Relaxed point defects in Mo (Im-3m)

Each is one defect in a periodic cell, named by the atoms that it adds and removes. Nearby atoms may have rearranged, and its site needn't be the most stable one. Unless it was free, the lattice is the bulk crystal's, which may come from another functional.

Ru in place of one Mo atom (Mo53Ru), relaxed in r2SCAN:
54
Lattice="0 0 -9.4528 0 9.4528 0 9.4528 0 0" pbc="T T T"
Mo 1.584 1.584 -7.869
Mo 4.726 1.575 -7.878
Mo 7.869 1.584 -7.869
Mo 1.575 4.726 -7.878
Mo 4.726 4.726 -7.88
Mo 7.878 4.726 -7.878
Mo 1.584 7.869 -7.869
Mo 4.726 7.878 -7.878
Mo 7.869 7.869 -7.869
Mo 0 0 -6.324
Mo 3.146 0 -6.307
Mo 6.307 0 -6.307
Mo 0 3.146 -6.307
Mo 3.153 3.153 -6.3
Mo 6.3 3.153 -6.3
Mo 0 6.307 -6.307
Mo 3.153 6.3 -6.3
Mo 6.3 6.3 -6.3
Mo 1.575 1.575 -4.726
Mo 4.726 1.573 -4.726
Mo 7.878 1.575 -4.726
Mo 1.573 4.726 -4.726
Mo 4.726 4.726 -4.726
Mo 7.88 4.726 -4.726
Mo 1.575 7.878 -4.726
Mo 4.726 7.88 -4.726
Mo 7.878 7.878 -4.726
Mo 3.153 3.153 -3.153
Mo 6.3 3.153 -3.153
Mo 3.153 6.3 -3.153
Mo 6.3 6.3 -3.153
Mo 0 0 -3.128
Mo 3.146 0 -3.146
Mo 6.307 0 -3.146
Mo 0 3.146 -3.146
Mo 0 6.307 -3.146
Mo 1.584 1.584 -1.584
Mo 4.726 1.575 -1.575
Mo 7.869 1.584 -1.584
Mo 1.575 4.726 -1.575
Mo 4.726 4.726 -1.573
Mo 7.878 4.726 -1.575
Mo 1.584 7.869 -1.584
Mo 4.726 7.878 -1.575
Mo 7.869 7.869 -1.584
Ru 0 0 0
Mo 3.128 0 0
Mo 6.324 0 0
Mo 0 3.128 0
Mo 3.146 3.146 0
Mo 6.307 3.146 0
Mo 0 6.324 0
Mo 3.146 6.307 0
Mo 6.307 6.307 0
